Relaxed structures from a DFT study of a free-standing (101) film of 8 cation layers cut from polar orthorhombic (Pca21) ZrO2; polar axis c, at +1.5% biaxial strain, with 1 × (OH⁻ added on the positive face and H⁺ added on the negative face) per 38 Å² cell

They can include metastable forms, forms that only their symmetry keeps from distorting, and reference structures, such as a clean host or a free molecule. Many lattices were held, and may come from another functional. Learned potentials proposed many of the starting structures, and made any amorphous part.

A film (2 H, 33 O and 16 Zr atoms), relaxed in r2SCAN+rVV10:
51
Lattice="5.1382 0 0 0 7.4352 0 0 0 29.8" pbc="T T F"
H 0.266 1.241 6.983
O 0.535 0.474 7.49
O 4.67 3.096 9.019
Zr 1.346 0.155 9.23
O 2.466 5.809 9.164
O 2.159 2.168 9.283
Zr 1.12 4.106 9.534
O 0.058 5.967 9.688
Zr 3.736 2.248 10.599
O 0.243 0.992 10.85
Zr 3.677 5.791 10.942
O 2.72 0.213 10.976
O 2.547 4.022 11.044
O 5.103 3.953 11.412
Zr 1.321 0.345 12.595
O 2.774 2.12 12.676
O 4.778 6.594 12.689
O 2.341 5.746 12.829
Zr 1.426 3.78 12.889
O 0.333 2.04 13.504
Zr 3.768 5.872 14.401
O 2.358 0.241 14.481
O 0.308 4.674 14.497
Zr 3.738 1.882 14.603
O 2.75 3.795 14.64
O 4.774 0.108 15.325
Zr 1.339 3.932 16.247
O 4.786 2.77 16.313
O 2.719 5.761 16.271
O 2.369 1.872 16.424
Zr 1.355 7.418 16.434
O 0.323 5.614 17.146
Zr 3.772 2.027 18.003
O 0.317 0.846 18.129
O 2.403 3.837 18.065
Zr 3.729 5.474 18.214
O 2.743 7.381 18.235
O 4.788 3.683 18.972
Zr 1.359 0.052 19.834
O 2.658 1.916 19.861
O 4.747 6.368 19.941
O 2.341 5.46 20.023
Zr 1.29 3.622 20.207
O 0.276 1.716 20.804
Zr 3.788 5.566 21.578
O 2.392 0.031 21.659
Zr 3.643 1.662 21.656
O 0.289 4.498 21.713
O 2.907 3.537 21.902
O 4.587 7.265 22.721
H 0.413 7.256 22.817

A film (2 H, 33 O and 16 Zr atoms), relaxed in r2SCAN+rVV10:
51
Lattice="5.1382 0 0 0 7.4352 0 0 0 30" pbc="T T F"
H 0.02 0.755 7.009
O 0.494 0.393 7.753
O 2.643 5.84 9.18
O 2.334 2.179 9.336
Zr 1.474 0.178 9.433
Zr 1.407 4.135 9.411
O 4.705 3.497 9.487
O 0.353 5.987 10.153
Zr 3.781 2.29 10.912
O 0.348 1.153 10.994
O 2.809 0.191 11.122
O 2.314 4.029 11.145
Zr 3.773 5.697 11.14
O 4.715 4.003 12.059
Zr 1.363 0.322 12.754
O 2.752 2.117 12.817
O 4.768 6.678 12.866
O 2.356 5.732 12.961
Zr 1.341 3.794 13.08
O 0.358 1.997 13.719
O 2.367 0.216 14.629
Zr 3.77 5.848 14.551
O 0.35 4.729 14.725
Zr 3.746 1.864 14.776
O 2.74 3.769 14.796
O 4.763 0.087 15.527
Zr 1.364 3.907 16.433
O 2.751 5.735 16.432
O 4.791 2.764 16.472
O 2.382 1.844 16.589
Zr 1.361 7.387 16.602
O 0.37 5.6 17.357
Zr 3.793 1.998 18.17
O 2.433 3.811 18.237
O 0.344 0.833 18.297
Zr 3.755 5.456 18.383
O 2.766 7.358 18.401
O 4.816 3.655 19.135
Zr 1.384 0.026 20.004
O 2.686 1.893 20.029
O 4.769 6.352 20.112
O 2.37 5.435 20.191
Zr 1.314 3.596 20.369
O 0.304 1.693 20.974
Zr 3.813 5.542 21.749
O 2.418 0.008 21.825
Zr 3.67 1.64 21.826
O 0.317 4.478 21.875
O 2.936 3.513 22.077
O 4.61 7.243 22.896
H 0.436 7.234 22.991

A film (2 H, 33 O and 16 Zr atoms), relaxed in r2SCAN+rVV10:
51
Lattice="5.1382 0 0 0 7.4352 0 0 0 30.3" pbc="T T F"
H 2.273 4.464 6.995
O 1.512 4.278 7.546
Zr 1.345 4.162 9.495
O 2.303 2.056 9.634
O 2.709 5.988 9.593
O 4.703 3.362 9.745
Zr 1.553 0.177 9.942
O 0.257 6.001 10.227
Zr 3.768 2.338 11.198
O 0.304 1.105 11.37
O 2.35 4.046 11.355
Zr 3.776 5.681 11.431
O 2.748 0.19 11.548
O 4.762 4.012 12.302
O 2.76 2.163 13.143
Zr 1.313 0.356 13.171
O 4.786 6.643 13.159
Zr 1.387 3.83 13.326
O 2.372 5.722 13.288
O 0.367 2.044 14.051
Zr 3.787 5.849 14.869
O 2.402 0.238 14.962
O 0.36 4.735 15.017
Zr 3.752 1.907 15.096
O 2.76 3.802 15.112
O 4.811 0.106 15.796
Zr 1.369 3.938 16.727
O 4.798 2.791 16.795
O 2.759 5.765 16.751
O 2.39 1.874 16.904
Zr 1.371 7.414 16.925
O 0.367 5.625 17.658
Zr 3.794 2.035 18.49
O 2.433 3.842 18.548
O 0.344 0.857 18.61
Zr 3.759 5.481 18.699
O 2.771 7.388 18.722
O 4.815 3.688 19.459
Zr 1.386 0.059 20.32
O 2.685 1.925 20.347
O 4.776 6.378 20.428
O 2.373 5.466 20.508
Zr 1.319 3.63 20.689
O 0.305 1.722 21.288
O 2.422 0.038 22.142
Zr 3.674 1.669 22.143
Zr 3.818 5.573 22.065
O 0.321 4.507 22.198
O 2.939 3.544 22.391
O 4.616 7.274 23.21
H 0.442 7.265 23.305
